Relaxed structures from a DFT study of gaseous RuF(CO)3; name: tricarbonylfluororuthenium

They can include metastable forms and fragments. An ion may have rearranged or come apart. Learned potentials proposed many of the starting structures.

The neutral form of RuF(CO)3 (3 C, 1 F, 3 O and 1 Ru atoms, doublet), relaxed in ωB97X-D3(BJ):
8
pbc="F F F"
Ru -0.322 0.081 -0.103
F -2.147 0.546 -0.686
C -0.557 1.265 1.467
O -0.681 1.937 2.365
C 1.412 -0.356 0.449
O 2.472 -0.622 0.785
C -0.145 -1.09 -1.689
O -0.033 -1.761 -2.588

The cation of RuF(CO)3 (3 C, 1 F, 3 O and 1 Ru atoms, charge +1, singlet), relaxed in ωB97X-D3(BJ):
8
pbc="F F F"
Ru 0.767 0.201 -0.427
F 2.504 0.663 0.043
C -0.825 -0.219 -1.492
O -1.712 -0.454 -2.137
C 0.356 -1.262 0.663
O 0.138 -2.128 1.344
C -0.308 1.276 0.662
O -0.921 1.924 1.343

The anion of RuF(CO)3 (3 C, 1 F, 3 O and 1 Ru atoms, charge -1, singlet), relaxed in ωB97X-D3(BJ):
8
pbc="F F F"
Ru -0.592 -0.129 0.003
F -2.419 0.403 -0.65
C -0.367 1.333 1.189
O -0.034 2.267 1.78
C 0.895 -0.867 0.756
O 1.82 -1.365 1.253
C 0.063 -0.723 -1.674
O 0.634 -0.919 -2.658
